Relaxed surfaces of In5AsP4 (Cmc21)

Miller indices refer to the conventional cell with roughly a = 20.9 Å, b = 7.2 Å, c = 6.9 Å. A slab's termination, or an adsorbate's site, needn't be the most stable one. Unless it was free, the lattice is the bulk crystal's, which may come from another functional.

A (100) slab (2 As, 10 In and 8 P atoms), relaxed in r2SCAN+rVV10:
20
Lattice="6.8679 0 0 0 7.2385 0 0 0 22.7545" pbc="T T F"
P 0.857 2.3 6.981
P 4.291 4.939 6.981
In 3.204 2.796 7.652
In 6.637 4.442 7.652
In 0.072 1.213 9.152
P 4.366 1.194 9.236
P 0.932 6.045 9.236
In 3.506 6.026 9.152
In 3.568 2.344 11.377
As 0.924 2.372 11.377
In 0.134 4.894 11.377
As 4.358 4.866 11.377
P 4.366 1.194 13.518
P 0.932 6.045 13.518
In 0.072 1.213 13.603
In 3.506 6.026 13.603
In 3.204 2.796 15.102
In 6.637 4.442 15.102
P 0.857 2.3 15.773
P 4.291 4.939 15.773

A (110) slab (4 As, 20 In and 16 P atoms), relaxed in r2SCAN+rVV10 with the first 16 atoms held:
40
Lattice="6.8679 0 0 0 11.06 0 0 0 27.1042" pbc="T T F"
P 4.298 2.401 11.27
In 6.853 2.424 11.251
P 0.857 4.767 11.74
In 3.418 4.743 11.754
P 4.298 9.444 12.661
In 6.853 9.414 12.66
As 0.871 0.784 13.094
In 3.496 0.769 13.053
In 6.852 5.526 14.014
P 4.291 5.553 14.01
P 0.857 7.876 14.493
In 3.418 7.903 14.489
As 4.305 1.585 15.409
In 0.062 1.599 15.45
P 0.864 3.985 15.842
In 3.419 4.014 15.843
P 4.195 3.088 7.01
P 0.786 5.68 7.519
In 6.544 3.458 7.719
In 3.142 5.076 8.071
As 4.154 10.158 8.228
In 3.509 1.549 8.95
P 0.893 1.604 8.973
In 6.555 10.444 9.032
P 4.282 6.343 9.946
In 6.863 6.312 9.86
In 3.451 8.755 10.331
P 0.869 8.67 10.378
In 0.01 8.597 16.819
P 4.297 8.687 16.766
P 0.854 11.004 17.232
In 3.426 11.038 17.326
P 4.328 4.761 18.146
In 3.078 6.946 18.116
In 0.073 4.837 18.159
P 0.736 7.209 18.811
In 6.577 1.219 19.096
In 3.155 2.878 19.407
P 4.218 0.634 19.657
As 0.75 3.295 20.216

A (510) slab (6 As, 30 In and 24 P atoms), relaxed in r2SCAN+rVV10:
60
Lattice="6.8679 0 0 0 20.8974 0 0 0 22.8793" pbc="T T F"
As 0.759 18.778 6.827
P 0.791 2.112 6.909
P 0.808 6.322 6.952
P 0.794 10.455 7.004
P 0.797 14.596 6.992
In 3.105 2.154 7.701
In 3.139 18.739 7.7
In 3.11 6.304 7.787
In 3.11 10.46 7.796
In 3.107 14.595 7.802
In 0.118 4.209 8.197
In 0.22 0.026 8.27
In 0.128 8.37 8.316
In 0.127 12.53 8.327
In 0.127 16.68 8.305
As 4.41 0.01 8.399
P 4.389 4.212 8.407
P 4.385 8.382 8.464
P 4.383 12.527 8.5
P 4.384 16.674 8.464
As 0.947 4.171 10.735
P 0.943 8.397 10.781
P 0.933 12.555 10.795
P 0.934 16.709 10.769
P 0.943 20.877 10.758
In 3.586 4.138 10.877
In 3.508 8.414 10.91
In 3.501 12.553 10.949
In 3.505 16.714 10.908
In 3.507 20.881 10.912
In 0.067 18.798 11.93
In 0.074 2.039 11.97
In 0.152 6.316 12.002
In 0.073 10.47 11.967
In 0.071 14.637 11.971
P 4.377 2.056 12.098
As 4.381 6.283 12.145
P 4.377 10.474 12.122
P 4.368 14.642 12.111
P 4.367 18.796 12.084
P 0.951 2.072 14.416
P 0.95 14.677 14.415
P 0.949 18.824 14.38
P 0.955 6.242 14.472
As 0.976 10.443 14.481
In 3.562 2.083 14.563
In 3.654 10.427 14.609
In 3.561 14.671 14.575
In 3.561 18.821 14.552
In 3.552 6.244 14.683
In 6.544 4.149 15.092
In 6.541 16.755 15.078
In 6.544 20.891 15.083
In 6.539 8.299 15.178
In 6.573 12.612 15.179
P 4.228 -0.001 15.875
P 4.242 4.131 15.928
P 4.23 16.754 15.887
P 4.224 8.342 15.97
As 4.192 12.573 16.052

A (010) slab (6 As, 30 In and 24 P atoms), relaxed in r2SCAN+rVV10:
60
Lattice="6.8679 0 0 0 20.9021 0 0 0 22.8188" pbc="T T F"
As 4.203 0 6.83
P 4.232 8.318 6.903
P 4.232 12.585 6.903
P 4.224 4.199 6.954
P 4.224 16.703 6.954
In 6.573 0 7.738
In 6.539 4.172 7.748
In 6.543 8.304 7.706
In 6.543 12.598 7.706
In 6.539 16.73 7.748
In 3.648 10.451 8.166
In 3.562 2.117 8.272
In 3.557 6.273 8.281
In 3.557 14.629 8.281
In 3.562 18.785 8.272
P 0.952 2.099 8.415
P 0.946 6.246 8.435
As 0.983 10.451 8.378
P 0.946 14.656 8.435
P 0.952 18.803 8.415
P 4.376 2.111 10.732
P 4.37 6.257 10.748
As 4.381 10.451 10.732
P 4.37 14.645 10.748
P 4.376 18.791 10.732
In 0.074 2.135 10.857
In 0.074 6.274 10.884
In 0.146 10.451 10.918
In 0.074 14.629 10.884
In 0.074 18.767 10.857
In 3.58 0 11.901
In 3.508 4.177 11.935
In 3.508 16.725 11.935
In 3.508 8.316 11.961
In 3.508 12.586 11.961
As 0.947 0 12.087
P 0.936 4.194 12.07
P 0.942 8.34 12.087
P 0.942 12.562 12.087
P 0.936 16.708 12.07
As 4.417 0 14.441
P 4.38 4.205 14.384
P 4.386 8.352 14.404
P 4.386 12.55 14.404
P 4.38 16.697 14.384
In 0.123 4.178 14.538
In 0.128 8.334 14.547
In 0.128 12.568 14.547
In 0.123 16.724 14.538
In 0.214 0 14.653
In 3.109 2.147 15.113
In 3.105 6.279 15.071
In 3.139 10.451 15.081
In 3.105 14.623 15.071
In 3.109 18.755 15.113
P 0.798 2.134 15.916
P 0.79 6.252 15.865
P 0.79 14.65 15.865
P 0.798 18.769 15.916
As 0.769 10.451 15.989

A (310) slab (6 As, 30 In and 24 P atoms), relaxed in r2SCAN+rVV10:
60
Lattice="6.8679 0 0 0 15.0704 0 0 0 29.1322" pbc="T T F"
P 0.809 5.305 6.992
As 4.249 2.681 7.672
In 3.153 5.019 7.757
P 0.795 9.376 7.94
In 6.66 3.411 8.252
In 0.1 7.062 8.718
In 3.102 9.14 8.736
P 4.368 6.963 8.863
P 0.788 13.37 8.96
In 3.119 13.202 9.713
In 0.116 11.033 9.755
P 4.372 11.013 9.867
P 0.892 2.266 10.232
In 3.468 2.29 10.161
In 0.05 14.963 10.786
P 4.339 15.056 10.901
In 3.55 6.313 11.237
As 0.913 6.36 11.164
In 0.047 3.993 11.927
P 4.349 3.988 11.891
P 0.918 10.468 12.154
In 3.477 10.478 12.247
As 4.381 8.121 12.939
In 0.148 8.158 12.905
P 0.902 14.525 13.181
In 3.464 14.517 13.256
In 0.055 12.205 13.8
P 4.364 12.206 13.883
In 3.479 3.498 14.239
P 0.917 3.454 14.251
In 0.045 1.142 14.894
P 4.351 1.186 14.882
P 0.93 7.505 15.249
In 3.489 7.505 15.333
In 0.03 5.194 15.876
P 4.336 5.185 15.951
As 0.947 11.59 16.193
In 3.582 11.553 16.227
In 0.043 9.233 16.886
P 4.352 9.242 16.979
In 3.481 0.647 17.205
P 0.915 0.652 17.241
In 0.116 13.397 17.895
As 4.347 13.35 17.969
P 0.905 4.655 18.231
In 3.484 4.747 18.346
P 4.326 2.374 18.9
In 0.034 2.35 18.971
P 0.938 8.698 19.265
In 6.553 6.509 19.419
In 3.55 8.677 19.377
P 4.222 6.34 20.172
P 0.934 12.747 20.269
In 6.536 10.57 20.396
In 3.533 12.649 20.415
In 3.226 1.229 20.88
P 4.229 10.335 21.192
In 6.587 14.691 21.375
As 0.816 1.96 21.46
P 4.243 14.405 22.141

A (530) slab (10 As, 50 In and 40 P atoms), relaxed in r2SCAN+rVV10:
100
Lattice="6.8679 0 0 0 36.2008 0 0 0 22.8063" pbc="T T F"
As 4.272 9.486 6.94
As 0.826 33.95 6.908
P 0.855 12.208 7.033
P 0.847 19.384 7.03
P 4.281 24.054 6.974
P 4.293 31.181 7.041
P 4.285 2.318 7.05
P 0.852 4.962 7.055
P 4.282 16.72 7.07
P 0.86 26.738 7.055
In 6.629 24.572 7.61
In 3.239 33.369 7.599
In 6.643 2.802 7.688
In 3.211 4.475 7.692
In 6.684 10.03 7.679
In 3.213 11.726 7.678
In 6.638 17.237 7.692
In 3.2 18.883 7.676
In 3.204 26.191 7.694
In 6.643 31.714 7.673
In 0.081 6.016 9.25
In 0.075 13.275 9.213
In 0.07 20.415 9.236
As 0.942 22.903 9.236
In 3.588 22.927 9.157
P 0.934 1.225 9.298
In 3.508 1.293 9.257
P 4.367 6.04 9.315
P 0.938 8.431 9.299
In 3.517 8.459 9.258
P 4.37 13.285 9.305
P 0.929 15.685 9.327
In 3.512 15.701 9.284
P 4.361 20.485 9.264
In 0.081 27.747 9.268
P 4.367 27.776 9.3
P 0.934 30.165 9.312
In 3.516 30.193 9.262
In 0.165 34.976 9.257
As 4.382 35.007 9.284
In 0.07 2.443 11.38
P 4.365 2.421 11.405
In 3.502 4.841 11.407
P 0.924 4.864 11.395
In 0.068 9.589 11.404
P 4.365 9.605 11.398
In 3.575 12.045 11.397
As 0.932 12.084 11.416
In 0.062 16.872 11.425
P 4.35 16.898 11.408
P 0.916 19.303 11.398
In 3.496 19.329 11.381
As 4.366 24.117 11.391
In 0.141 24.156 11.409
P 0.931 26.596 11.409
In 3.502 26.612 11.403
P 4.358 31.336 11.411
In 0.068 31.359 11.399
P 0.931 33.779 11.401
In 3.504 33.758 11.426
As 0.948 1.194 13.522
In 3.599 1.225 13.549
In 0.082 6.008 13.544
P 4.368 6.036 13.494
P 0.933 8.425 13.506
In 3.515 8.454 13.538
P 0.928 15.715 13.543
In 0.079 20.5 13.522
P 4.363 20.516 13.479
P 0.936 22.915 13.501
In 0.083 27.742 13.548
P 4.371 27.77 13.507
P 0.933 30.161 13.491
In 0.074 34.908 13.549
P 4.368 34.976 13.508
In 0.154 13.274 13.649
As 4.376 13.298 13.57
In 3.504 15.786 13.57
In 3.509 22.926 13.593
In 3.515 30.184 13.556
In 3.209 4.487 15.134
In 6.638 10.01 15.112
In 6.634 17.318 15.13
In 3.204 18.964 15.114
In 6.647 24.474 15.128
In 3.25 26.17 15.127
In 6.644 31.726 15.115
In 3.209 33.399 15.119
In 6.673 2.832 15.207
In 3.195 11.629 15.196
P 0.848 19.48 15.737
P 0.859 5.02 15.765
P 4.294 9.463 15.752
P 0.847 12.147 15.832
P 4.281 16.816 15.776
P 4.289 23.993 15.773
P 4.286 31.239 15.751
P 0.851 33.882 15.756
As 4.26 2.251 15.898
As 0.838 26.715 15.866
